Relaxed structures from a DFT study of interstitial H in amorphous In-Ga oxide (In:Ga = 2:1)

They can include metastable forms and reference structures, such as a clean host or a free molecule. Learned potentials proposed many of the starting structures, and made any amorphous part.

A periodic cell (Ga24HIn48O108, charge +1), relaxed in r2SCAN:
181
Lattice="13.2815 0 0 0 13.2815 0 0 0 13.2815" pbc="T T T"
O 12.623 9.228 0.057
O 3.251 0.59 0.156
O 8.32 4.911 0.223
In 9.993 6.238 0.196
In 0.189 11.14 0.203
Ga 7.02 12.126 0.203
In 8.648 1.494 0.302
Ga 1.73 1.661 0.285
O 5.454 3.861 0.283
O 8.834 12.678 0.32
In 3.632 11.938 0.393
In 12.017 0.809 0.556
In 4.89 1.835 0.552
In 3.285 4.868 0.615
O 6.908 7.747 0.578
In 3.273 8.588 0.584
In 8.324 9.225 0.604
Ga 12.69 4.157 0.655
O 0.072 2.414 0.794
O 4.404 6.662 0.762
O 2.175 10.594 0.883
O 2.88 2.885 1.245
O 10.452 1.858 1.348
Ga 6.986 4.28 1.322
O 12.034 6.865 1.294
O 5.455 12.156 1.252
O 11.698 12.316 1.638
O 7.589 10.82 1.699
O 7.647 2.587 1.78
In 11.927 8.85 2.003
O 4.653 9.263 1.965
O 9.988 9.62 1.981
In 9.572 11.739 2.114
O 9.605 6.921 2.275
H 9.641 7.905 2.327
O 2.025 8.08 2.308
O 11.993 4.323 2.354
In 5.634 7.391 2.409
O 2.536 5.125 2.517
O 13.259 10.428 2.521
O 5.095 1.483 2.599
O 6.641 5.468 2.676
In 5.755 10.798 2.842
In 2.031 10.085 2.976
In 10.72 2.851 3.126
O 8.833 0.101 3.219
In 7.05 1.189 3.243
Ga 2.717 3.309 3.174
O 2.303 1.342 3.437
In 11.461 5.998 3.414
Ga 2.589 6.712 3.414
Ga 12.373 11.862 3.362
O 7.191 8.173 3.548
O 3.587 11.454 3.597
In 3.996 0.196 3.781
In 8.23 6.335 3.815
O 9.651 4.708 3.898
O 4.325 6.936 4.019
O 11.871 8.015 3.981
O 6.191 12.649 4.04
O 12.267 1.677 4.059
O 10.679 11.446 4.093
O 1.209 3.437 4.287
O 4.19 3.734 4.316
O 0.402 12.549 4.419
Ga 0.8 1.505 4.47
O 1.36 6.542 4.783
O 6.934 2.471 4.875
O 5.787 10.137 4.852
O 9.935 2.172 5.026
O 1.876 9.756 5.022
In 10.627 9.427 5.107
In 9.666 13.236 5.07
Ga 7.313 8.917 5.235
O 12.28 5.28 5.298
In 5.099 5.467 5.279
O 9.102 7.833 5.35
Ga 5.157 2.564 5.368
Ga 0.82 4.837 5.366
In 8.526 3.705 5.5
O 7.235 5.49 5.56
In 0.341 8.194 5.62
O 8.213 10.572 5.575
Ga 6.715 11.799 5.582
O 4.471 0.921 5.694
O 12.655 10.045 5.65
In 3.756 10.677 5.668
Ga 0.723 11.266 5.775
Ga 11.792 1.864 5.894
O 0.421 1.532 6.316
O 11.172 0.202 6.423
O 8.128 12.87 6.548
O 2.252 11.981 6.579
O 3.814 6.033 6.833
O 5.096 3.674 6.852
Ga 11.486 5.758 6.893
O 11.887 7.612 6.925
O 6.811 8.181 6.886
O 5.369 11.704 6.916
O 9.765 5.079 6.957
O 4.089 9.177 6.979
O 1.303 4.437 7.089
O 10.36 10.061 7.081
O 11.657 3.181 7.227
In 8.351 6.734 7.189
Ga 8.882 11.103 7.351
O 8.336 2.843 7.511
Ga 3.256 7.652 7.45
O 1.436 7.915 7.462
In 4.723 0.247 7.721
In 1.307 0.252 7.736
In 3.261 4.288 7.923
In 5.83 9.681 8.016
O 13.177 11.915 7.968
O 3.01 1.351 8.133
Ga 10.008 3.421 8.114
Ga 10.975 8.767 8.172
In 8.338 0.747 8.399
In 11.516 13.184 8.438
In 0.102 3.334 8.48
In 6.512 3.597 8.463
O 6.262 1.413 8.552
O 12.27 5.53 8.585
O 7.308 5.594 8.624
O 7.647 10.539 8.569
O 9.665 7.584 8.7
O 9.698 12.214 8.696
O 10.247 1.575 8.953
In 0.156 7.232 8.954
O 4.101 7.603 9.143
O 13.158 1.163 9.214
O 12.44 9.12 9.296
O 2.057 3.399 9.44
O 4.767 4.545 9.428
In 5.77 6.523 9.587
O 5.079 10.414 9.745
In 0.499 10.856 9.655
O 9.965 4.04 9.836
O 4.399 13.098 9.913
O 2.336 10.027 10.012
In 2.958 1.48 10.247
O 1.568 6.388 10.176
Ga 3.592 11.438 10.335
O 1.703 12.742 10.303
O 7.83 13.268 10.326
In 8.457 11.342 10.354
O 12.7 3.731 10.527
O 6.781 8.287 10.498
O 9.839 9.82 10.451
O 6.768 3.223 10.618
In 11.354 5.432 10.622
In 8.811 7.959 10.611
In 2.822 8.041 10.696
In 6.153 1.055 10.794
In 10.947 2.357 10.825
Ga 0.362 0.508 11.182
In 1.441 4.428 11.165
O 12.251 7.248 11.221
Ga 5.039 4.051 11.323
O 9.412 6.102 11.318
Ga 5.704 9.768 11.347
In 8.306 4.325 11.45
O 12.723 11.089 11.433
O 4.502 2.216 11.47
O 6.127 5.687 11.528
In 11.543 9.292 11.507
O 11.872 0.756 11.711
O 1.484 1.996 11.697
O 9.219 2.477 11.923
O 3.389 4.805 11.861
O 4.6 8.364 12.019
O 4.265 11.004 12.013
O 7.202 10.685 12.148
O 1.861 8.048 12.512
Ga 5.715 7 12.711
O 9.732 8.294 12.685
O 11.363 4.763 12.767
O 6.555 0.703 12.903
In 0.127 7.094 13
O 0.884 5.087 13.165
O 0.629 13.177 13.192

A periodic cell (Ga24HIn48O108, charge +1), relaxed in HSE06:
181
Lattice="13.2815 0 0 0 13.2815 0 0 0 13.2815" pbc="T T T"
O 12.618 9.233 0.05
O 3.246 0.595 0.181
O 8.311 4.898 0.205
In 9.978 6.231 0.183
In 0.211 11.126 0.185
Ga 7.012 12.125 0.197
In 8.664 1.496 0.312
Ga 1.729 1.676 0.287
O 5.445 3.832 0.314
In 3.637 11.944 0.349
O 8.81 12.696 0.35
In 12.018 0.809 0.569
In 4.901 1.81 0.561
Ga 12.679 4.165 0.645
In 3.363 4.84 0.627
O 6.91 7.759 0.575
In 3.287 8.567 0.598
In 8.325 9.225 0.597
O 0.063 2.418 0.783
O 4.426 6.66 0.756
O 2.196 10.604 0.869
O 5.444 12.134 1.232
O 2.877 2.883 1.262
Ga 6.992 4.266 1.32
O 12.045 6.878 1.291
O 10.458 1.853 1.374
O 7.581 10.811 1.69
O 11.656 12.335 1.655
O 7.637 2.564 1.771
O 9.985 9.631 1.942
In 11.912 8.855 1.983
O 4.668 9.252 1.964
In 9.553 11.734 2.123
O 11.986 4.338 2.348
O 9.61 6.907 2.266
H 9.647 7.885 2.311
O 2.056 8.093 2.317
In 5.651 7.386 2.404
O 2.568 5.134 2.502
O 13.258 10.427 2.484
O 5.106 1.453 2.597
O 6.671 5.475 2.654
In 5.744 10.801 2.832
In 2.032 10.097 2.949
In 10.739 2.864 3.134
Ga 2.738 3.328 3.182
O 8.817 0.073 3.25
In 7.054 1.184 3.254
Ga 12.353 11.844 3.338
In 11.467 6.008 3.406
Ga 2.606 6.714 3.411
O 2.321 1.37 3.485
O 7.192 8.153 3.561
O 3.576 11.465 3.608
In 3.996 0.2 3.791
In 8.237 6.332 3.816
O 9.661 4.717 3.912
O 4.345 6.913 4.007
O 11.859 8.023 3.959
O 6.186 12.644 4.035
O 12.29 1.736 4.083
O 10.676 11.416 4.101
O 1.24 3.48 4.306
O 4.22 3.742 4.313
O 0.381 12.527 4.385
Ga 0.816 1.577 4.491
O 1.374 6.557 4.781
O 5.778 10.14 4.838
O 6.942 2.476 4.869
O 9.938 2.176 5.015
O 1.885 9.749 4.986
In 10.656 9.405 5.124
In 9.673 13.234 5.077
Ga 7.316 8.918 5.23
O 12.289 5.311 5.303
In 5.103 5.471 5.289
Ga 5.17 2.572 5.373
Ga 0.824 4.865 5.386
O 9.101 7.839 5.353
In 8.531 3.706 5.497
O 7.234 5.484 5.549
In 0.359 8.188 5.634
O 8.185 10.576 5.598
Ga 6.709 11.8 5.573
O 4.49 0.927 5.694
O 12.679 10.024 5.67
In 3.751 10.666 5.661
Ga 0.746 11.246 5.697
Ga 11.793 1.874 5.904
O 0.422 1.528 6.322
O 11.167 0.217 6.425
O 8.136 12.872 6.547
O 2.221 11.954 6.572
O 3.812 6.036 6.83
O 5.084 3.671 6.86
Ga 11.482 5.77 6.897
O 11.876 7.622 6.904
O 6.81 8.194 6.881
O 5.361 11.713 6.905
O 9.763 5.091 6.965
O 4.082 9.185 6.991
O 1.3 4.437 7.103
O 10.356 10.057 7.077
O 11.658 3.188 7.237
In 8.345 6.746 7.186
Ga 8.882 11.101 7.351
O 8.335 2.857 7.509
Ga 3.264 7.652 7.468
O 1.44 7.888 7.467
In 1.277 0.227 7.73
In 4.718 0.26 7.716
In 3.257 4.306 7.929
In 5.84 9.713 7.975
O 13.147 11.934 8.043
O 2.98 1.3 8.14
Ga 10.005 3.429 8.115
Ga 10.982 8.763 8.165
In 8.329 0.748 8.387
In 11.501 13.196 8.439
O 6.259 1.418 8.543
In 0.108 3.321 8.489
In 6.509 3.605 8.457
O 7.272 5.611 8.593
O 12.255 5.568 8.595
O 7.65 10.537 8.573
O 9.642 7.618 8.694
O 9.696 12.213 8.693
O 10.228 1.573 8.951
In 0.162 7.234 8.968
O 13.139 1.189 9.203
O 4.079 7.566 9.167
O 12.44 9.106 9.3
O 2.063 3.403 9.441
O 4.765 4.548 9.417
In 5.77 6.525 9.605
O 5.091 10.352 9.734
In 0.499 10.869 9.683
O 9.979 4.029 9.841
O 4.396 13.072 9.882
O 2.335 10.04 10.016
In 2.944 1.455 10.238
O 1.552 6.413 10.214
In 8.46 11.346 10.344
Ga 3.634 11.408 10.305
O 1.675 12.766 10.323
O 7.809 13.258 10.296
O 12.701 3.741 10.518
O 9.824 9.824 10.505
O 6.773 3.233 10.606
In 11.356 5.427 10.632
In 8.822 7.954 10.619
O 6.792 8.244 10.573
In 2.82 8.057 10.714
In 6.156 1.057 10.782
In 10.946 2.351 10.813
Ga 0.356 0.528 11.193
In 1.441 4.433 11.166
O 12.23 7.246 11.241
Ga 5.02 4.04 11.289
O 9.402 6.086 11.299
O 4.504 2.2 11.426
Ga 5.723 9.756 11.35
O 12.723 11.068 11.443
In 8.319 4.302 11.45
O 6.084 5.677 11.532
In 11.542 9.285 11.51
O 11.875 0.78 11.725
O 1.491 1.994 11.701
O 9.23 2.463 11.929
O 3.377 4.757 11.882
O 4.593 8.376 12.029
O 4.296 11.021 11.986
O 7.209 10.696 12.136
O 1.866 8.059 12.53
Ga 5.729 7.017 12.699
O 9.715 8.264 12.691
O 11.337 4.762 12.77
O 6.54 0.697 12.885
In 0.13 7.097 12.994
O 0.849 5.094 13.139
O 0.611 13.169 13.21

A periodic cell (Ga24HIn48O108, charge +1), relaxed in r2SCAN:
181
Lattice="13.2815 0 0 0 13.2815 0 0 0 13.2815" pbc="T T T"
O 3.28 0.578 0.115
Ga 7.077 12.02 0.11
Ga 1.738 1.63 0.236
O 5.405 3.899 0.248
O 8.274 4.905 0.215
O 12.669 9.208 0.214
O 8.837 12.688 0.204
In 8.576 1.513 0.251
In 10.018 6.17 0.258
In 0.172 11.172 0.269
In 3.676 11.937 0.36
In 12.023 0.819 0.463
In 4.89 1.856 0.503
In 3.261 8.608 0.544
Ga 12.698 4.135 0.62
In 3.238 4.862 0.564
O 6.822 7.792 0.61
O 0.079 2.4 0.746
O 4.343 6.675 0.759
O 2.189 10.62 0.873
O 2.871 2.866 1.198
O 5.543 12.024 1.167
O 10.407 1.731 1.325
Ga 6.934 4.307 1.299
O 12.122 6.787 1.359
In 8.503 8.743 1.393
O 11.802 12.291 1.519
O 7.58 2.607 1.733
O 7.764 10.72 1.696
O 4.551 9.279 2.044
In 9.608 11.959 2.008
O 9.568 6.963 2.18
In 12.183 8.729 2.173
O 10.284 9.767 2.228
O 11.935 4.234 2.291
O 1.962 8.054 2.283
In 5.588 7.4 2.407
O 5.061 1.444 2.542
O 2.534 5.085 2.483
O 0.056 10.447 2.615
O 6.593 5.485 2.672
In 5.853 10.77 2.804
In 2.149 10.068 2.942
In 10.692 2.768 3.088
Ga 2.714 3.26 3.13
O 8.798 0.225 3.172
In 7.003 1.229 3.219
H 10.183 9.988 3.172
Ga 12.389 11.909 3.332
O 2.291 1.294 3.398
In 11.412 5.913 3.352
Ga 2.583 6.674 3.356
O 7.296 8.252 3.424
O 3.632 11.449 3.62
In 8.264 6.311 3.728
In 3.994 0.183 3.773
O 9.628 4.668 3.855
O 12.244 1.617 4.043
O 4.308 6.933 4.001
O 10.672 11.689 3.966
O 6.202 12.641 3.997
O 11.963 7.857 4.054
O 1.204 3.369 4.234
O 4.179 3.705 4.286
Ga 0.788 1.439 4.45
O 0.424 12.557 4.422
O 1.404 6.455 4.754
O 5.842 10.11 4.81
O 6.913 2.491 4.865
O 9.934 2.197 5.02
O 1.929 9.727 4.987
In 9.675 13.279 5.024
O 12.256 5.112 5.21
In 5.112 5.444 5.231
Ga 7.386 8.936 5.207
Ga 0.809 4.763 5.305
Ga 5.138 2.555 5.369
O 9.094 7.757 5.369
In 8.513 3.724 5.489
O 7.239 5.518 5.505
Ga 6.728 11.809 5.546
In 0.493 8.139 5.578
In 10.868 8.883 5.621
O 8.238 10.605 5.559
O 4.47 0.904 5.683
O 12.701 9.977 5.656
In 3.794 10.668 5.663
Ga 0.763 11.209 5.695
Ga 11.789 1.878 5.886
O 0.409 1.52 6.302
O 11.124 0.25 6.461
O 8.131 12.909 6.514
O 2.225 11.926 6.591
O 5.08 3.676 6.834
Ga 11.529 5.639 6.826
O 3.843 6.038 6.796
O 11.996 7.482 6.825
O 9.756 5.092 6.942
O 6.867 8.213 6.858
O 4.153 9.144 6.936
O 5.375 11.707 6.872
O 1.29 4.433 7.045
O 11.647 3.213 7.219
In 8.363 6.743 7.249
O 10.317 10.008 7.258
Ga 8.886 11.174 7.29
Ga 3.293 7.649 7.435
O 1.487 7.937 7.439
O 8.326 2.868 7.506
In 1.266 0.203 7.728
In 4.705 0.235 7.717
In 3.254 4.313 7.879
In 5.862 9.69 8.003
O 2.971 1.322 8.101
Ga 9.995 3.455 8.124
O 13.1 11.929 8.079
In 8.334 0.797 8.364
O 6.234 1.427 8.526
In 0.105 3.346 8.466
In 6.487 3.603 8.455
O 7.646 10.608 8.524
In 11.5 13.251 8.47
O 12.241 5.515 8.567
O 7.273 5.593 8.612
O 9.693 12.234 8.695
In 0.037 7.3 8.777
Ga 10.607 9.104 8.794
O 9.571 7.592 8.877
O 10.241 1.634 8.972
O 13.193 1.214 9.2
O 4.035 7.554 9.153
O 2.065 3.442 9.409
O 4.752 4.56 9.407
O 12.374 9.111 9.358
In 5.745 6.541 9.578
O 4.949 10.416 9.66
O 9.935 4.112 9.837
In 0.373 10.835 9.754
O 4.378 13.112 9.904
O 2.231 10.016 9.99
In 2.965 1.521 10.2
O 1.368 6.474 10.158
O 7.859 0.087 10.298
In 8.398 11.407 10.312
Ga 3.471 11.463 10.291
O 1.687 12.706 10.286
O 6.722 8.359 10.403
O 9.841 9.814 10.437
O 12.69 3.771 10.511
O 6.752 3.251 10.611
In 11.336 5.5 10.604
In 2.727 8.051 10.655
In 6.136 1.067 10.776
In 10.95 2.435 10.842
In 8.68 7.979 10.87
Ga 0.382 0.553 11.129
In 1.42 4.5 11.106
Ga 5.025 4.085 11.304
Ga 5.612 9.814 11.272
O 4.49 2.25 11.448
In 8.286 4.354 11.444
O 9.4 6.137 11.418
O 12.093 7.288 11.39
O 6.123 5.737 11.521
O 11.875 0.772 11.63
O 12.606 11.036 11.553
O 1.504 2.016 11.654
O 3.372 4.875 11.806
In 11.421 9.279 11.8
O 9.218 2.519 11.919
O 7.082 10.834 11.917
O 4.571 8.378 11.995
O 4.151 10.978 11.952
O 1.844 8.047 12.502
O 11.358 4.72 12.742
Ga 5.665 7.022 12.724
O 6.541 0.702 12.88
O 9.655 8.4 12.863
In 0.135 7.077 13.007
O 0.893 5.072 13.142
O 0.655 13.198 13.121

A periodic cell (Ga24HIn48O108, charge +1), relaxed in HSE06:
181
Lattice="13.2815 0 0 0 13.2815 0 0 0 13.2815" pbc="T T T"
Ga 7.06 12.047 0.084
O 3.28 0.576 0.154
Ga 1.741 1.635 0.231
O 8.277 4.873 0.193
In 9.989 6.167 0.247
O 12.654 9.213 0.223
O 8.813 12.706 0.233
In 8.597 1.521 0.264
O 5.399 3.872 0.255
In 0.168 11.165 0.265
In 3.674 11.933 0.339
In 12.027 0.82 0.461
In 4.897 1.837 0.507
Ga 12.699 4.143 0.614
In 3.269 4.848 0.573
O 6.834 7.784 0.611
In 3.264 8.587 0.569
O 0.072 2.403 0.718
O 4.356 6.67 0.754
O 2.194 10.625 0.871
O 5.538 12.003 1.147
O 2.864 2.866 1.21
O 10.421 1.723 1.35
Ga 6.935 4.296 1.283
O 12.156 6.798 1.39
In 8.504 8.745 1.387
O 11.791 12.293 1.504
O 7.566 2.59 1.717
O 7.769 10.708 1.706
O 4.583 9.269 2.031
In 9.584 11.965 2.019
O 9.559 6.964 2.153
In 12.165 8.733 2.178
O 10.281 9.773 2.235
O 11.946 4.241 2.29
O 2.002 8.068 2.305
In 5.603 7.39 2.401
O 5.069 1.422 2.537
O 2.552 5.09 2.478
O 6.627 5.489 2.641
O 0.048 10.441 2.605
In 5.856 10.769 2.791
In 2.138 10.082 2.932
In 10.724 2.78 3.094
Ga 2.729 3.271 3.14
O 8.773 0.219 3.188
In 6.999 1.235 3.226
H 10.186 10.01 3.171
Ga 12.376 11.909 3.304
O 2.31 1.31 3.438
In 11.437 5.914 3.354
Ga 2.6 6.672 3.363
O 7.298 8.232 3.438
O 3.611 11.458 3.63
In 8.274 6.311 3.718
In 3.999 0.185 3.779
O 9.647 4.69 3.863
O 10.662 11.718 3.945
O 4.331 6.908 3.991
O 6.194 12.639 3.987
O 12.266 1.661 4.065
O 11.947 7.856 4.054
O 1.234 3.39 4.258
O 4.204 3.716 4.286
O 0.401 12.548 4.399
Ga 0.803 1.472 4.468
O 1.41 6.465 4.755
O 5.834 10.116 4.796
O 6.92 2.501 4.86
In 9.674 0.016 5.02
O 9.939 2.212 5.004
O 1.923 9.726 4.966
O 12.27 5.122 5.223
Ga 7.378 8.936 5.205
Ga 0.819 4.778 5.324
In 5.115 5.451 5.25
Ga 5.148 2.566 5.373
O 9.09 7.757 5.384
In 8.52 3.732 5.482
O 7.238 5.51 5.486
Ga 6.719 11.807 5.532
In 0.502 8.138 5.588
In 10.877 8.848 5.643
O 8.216 10.605 5.567
Ga 0.757 11.198 5.648
O 4.489 0.914 5.679
O 12.703 9.957 5.664
In 3.778 10.666 5.656
Ga 11.797 1.887 5.897
O 0.409 1.503 6.31
O 11.112 0.269 6.457
O 8.137 12.909 6.505
O 2.189 11.908 6.582
O 5.069 3.679 6.843
Ga 11.534 5.63 6.84
O 3.845 6.045 6.805
O 12.011 7.467 6.824
O 6.859 8.227 6.857
O 4.139 9.156 6.939
O 5.361 11.72 6.857
O 9.757 5.098 6.953
O 1.293 4.426 7.062
O 11.652 3.219 7.232
In 8.353 6.753 7.245
O 10.306 9.993 7.254
Ga 8.881 11.167 7.283
O 1.49 7.918 7.439
O 8.325 2.88 7.503
Ga 3.298 7.654 7.456
In 1.248 0.179 7.732
In 4.703 0.252 7.708
In 3.254 4.333 7.892
In 5.854 9.724 7.969
O 2.948 1.286 8.108
Ga 9.992 3.46 8.124
O 13.076 11.938 8.131
In 8.325 0.798 8.343
O 6.232 1.438 8.513
In 0.113 3.334 8.48
In 6.483 3.614 8.452
O 7.639 10.607 8.518
In 11.485 13.251 8.458
O 12.235 5.531 8.588
O 7.235 5.612 8.579
O 9.688 12.228 8.683
In 0.042 7.3 8.777
Ga 10.603 9.11 8.802
O 9.544 7.615 8.871
O 10.228 1.626 8.96
O 13.179 1.219 9.192
O 4.022 7.536 9.177
O 2.068 3.45 9.414
O 4.753 4.559 9.408
O 12.371 9.098 9.354
In 5.741 6.543 9.597
O 4.948 10.383 9.65
O 9.957 4.095 9.845
In 0.365 10.826 9.769
O 4.377 13.104 9.875
O 2.224 10.019 9.998
In 2.966 1.515 10.19
O 1.364 6.497 10.172
O 7.84 0.077 10.258
In 8.393 11.405 10.291
Ga 3.48 11.458 10.272
O 1.677 12.699 10.284
O 9.839 9.812 10.446
O 12.694 3.77 10.516
O 6.725 8.329 10.478
O 6.765 3.263 10.601
In 11.345 5.489 10.626
In 2.722 8.068 10.674
In 6.14 1.069 10.759
In 10.962 2.408 10.814
In 8.69 7.968 10.865
Ga 0.39 0.545 11.134
In 1.423 4.524 11.099
Ga 5.02 4.079 11.296
Ga 5.617 9.819 11.272
O 4.502 2.237 11.416
In 8.315 4.319 11.441
O 9.392 6.121 11.403
O 12.083 7.285 11.409
O 6.081 5.737 11.528
O 11.888 0.775 11.635
O 1.521 1.987 11.647
O 12.607 11.005 11.56
O 3.36 4.831 11.824
In 11.414 9.266 11.813
O 9.253 2.499 11.927
O 7.083 10.86 11.898
O 4.168 11.012 11.929
O 4.559 8.404 12.015
O 1.85 8.033 12.524
Ga 5.669 7.048 12.715
O 11.35 4.748 12.758
O 6.537 0.703 12.858
O 9.649 8.386 12.856
In 0.129 7.082 13.017
O 0.875 5.082 13.123
O 0.65 13.188 13.128

A periodic cell (Ga24HIn48O108, charge +1), relaxed in r2SCAN:
181
Lattice="13.2815 0 0 0 13.2815 0 0 0 13.2815" pbc="T T T"
O 3.262 0.604 0.127
O 10.066 8.414 0.072
O 5.461 3.9 0.225
O 8.316 4.945 0.201
O 12.74 9.188 0.152
In 0.139 11.15 0.238
Ga 7.08 12.017 0.161
In 8.609 1.493 0.278
Ga 1.733 1.667 0.263
In 10.036 6.24 0.277
O 8.838 12.676 0.325
In 3.635 11.965 0.442
In 12.005 0.813 0.504
In 4.902 1.86 0.512
Ga 12.688 4.173 0.648
In 3.245 4.899 0.582
O 6.949 7.709 0.599
In 3.308 8.653 0.557
O 4.396 6.677 0.719
O 0.064 2.415 0.751
O 2.152 10.638 0.921
O 2.885 2.899 1.21
O 5.517 12.09 1.197
Ga 6.985 4.299 1.285
O 10.426 1.794 1.353
O 12.184 6.762 1.371
In 8.523 8.75 1.508
O 11.727 12.289 1.556
O 7.69 10.713 1.672
O 7.611 2.604 1.756
O 4.696 9.255 1.945
In 11.787 8.749 1.965
In 9.57 11.806 2.143
O 11.982 4.27 2.343
O 9.656 6.88 2.281
O 2.075 8.077 2.282
In 5.606 7.356 2.372
O 2.592 5.111 2.523
O 5.067 1.437 2.554
O 13.185 10.388 2.568
O 6.616 5.447 2.68
O 10.076 9.744 2.685
In 5.818 10.778 2.803
In 1.967 10.074 2.958
In 10.738 2.805 3.123
Ga 2.734 3.274 3.143
O 8.783 0.135 3.237
In 7.013 1.193 3.206
Ga 12.419 11.927 3.313
O 2.316 1.314 3.403
In 11.44 5.979 3.377
Ga 2.603 6.712 3.395
O 7.28 8.232 3.354
O 3.604 11.409 3.595
In 8.282 6.278 3.728
In 3.992 0.159 3.784
O 9.637 4.622 3.91
O 4.351 6.933 4.014
O 11.923 7.969 4.005
O 6.164 12.634 4.028
O 12.28 1.628 4.08
O 10.778 11.745 4.15
O 1.24 3.389 4.274
O 4.21 3.666 4.3
O 0.508 12.543 4.359
Ga 0.824 1.45 4.468
O 1.393 6.508 4.768
O 5.871 10.087 4.815
O 6.927 2.423 4.889
In 10.635 9.577 4.857
O 9.969 2.172 5.041
O 1.889 9.711 4.997
In 9.672 0.031 5.088
Ga 7.459 8.989 5.07
O 12.293 5.192 5.247
In 5.087 5.399 5.212
Ga 0.841 4.804 5.323
O 9.016 7.797 5.28
Ga 5.152 2.509 5.397
In 8.524 3.652 5.487
O 7.225 5.487 5.508
In 0.285 8.16 5.523
O 8.281 10.656 5.45
O 12.65 10.053 5.644
In 3.771 10.63 5.633
Ga 6.721 11.799 5.564
O 4.453 0.873 5.712
Ga 0.762 11.215 5.692
Ga 11.83 1.855 5.926
O 0.44 1.484 6.32
O 11.106 0.279 6.549
O 2.228 11.9 6.606
O 8.127 12.876 6.569
O 5.094 3.653 6.848
O 3.87 6.025 6.812
O 9.796 5.012 6.929
Ga 11.543 5.641 6.862
O 11.925 7.505 6.874
O 4.213 9.073 6.857
O 10.308 10.01 6.912
O 5.356 11.682 6.891
O 7.048 8.413 6.959
O 1.303 4.438 7.069
In 8.383 6.592 7.056
O 11.676 3.191 7.26
Ga 8.944 11.171 7.299
Ga 3.23 7.641 7.373
O 1.431 7.922 7.362
H 7.761 8.891 7.441
O 8.341 2.849 7.532
In 1.278 0.175 7.764
In 4.7 0.217 7.759
In 3.263 4.297 7.893
Ga 10.987 8.72 7.973
O 2.971 1.31 8.131
In 5.715 9.754 8.123
O 13.092 11.929 8.095
Ga 10.016 3.42 8.163
In 8.337 0.773 8.405
In 0.124 3.336 8.501
In 6.503 3.602 8.473
O 9.563 7.657 8.503
O 7.663 10.522 8.467
In 11.504 13.247 8.545
O 6.238 1.419 8.552
O 12.263 5.519 8.595
O 7.258 5.642 8.55
O 9.724 12.17 8.729
In 0.153 7.242 8.847
O 10.23 1.631 9.043
O 4.009 7.627 9.089
O 13.207 1.199 9.239
O 12.335 9.042 9.209
O 2.078 3.434 9.431
O 4.758 4.555 9.419
In 5.677 6.533 9.527
O 4.844 10.535 9.731
In 0.29 10.75 9.72
O 9.948 4.153 9.863
O 2.17 10.001 10.006
O 4.361 13.142 9.971
O 1.507 6.423 10.15
O 6.633 8.42 10.103
In 2.984 1.544 10.234
O 7.835 0.001 10.29
In 8.618 7.936 10.344
In 8.41 11.323 10.327
O 1.683 12.69 10.312
Ga 3.333 11.53 10.382
O 12.704 3.773 10.54
O 6.791 3.276 10.612
In 11.374 5.514 10.652
In 2.776 8.075 10.666
O 9.642 9.702 10.698
In 6.154 1.054 10.804
In 10.955 2.461 10.906
In 1.45 4.483 11.144
Ga 0.38 0.545 11.164
Ga 5.076 4.091 11.346
O 12.229 7.291 11.333
Ga 5.534 9.911 11.321
In 8.319 4.421 11.444
O 9.398 6.316 11.36
O 4.525 2.262 11.469
O 6.166 5.773 11.472
O 12.541 11.002 11.507
O 11.87 0.779 11.662
O 1.505 2.013 11.675
O 3.405 4.854 11.83
In 11.357 9.218 11.768
O 9.202 2.542 11.941
O 6.997 10.882 11.93
O 4.654 8.385 11.974
O 4.005 10.95 12.028
O 1.942 7.99 12.519
Ga 5.746 7.034 12.718
O 11.331 4.741 12.75
O 6.566 0.718 12.897
In 0.189 7.122 13.054
O 0.628 13.181 13.141
O 0.9 5.078 13.156
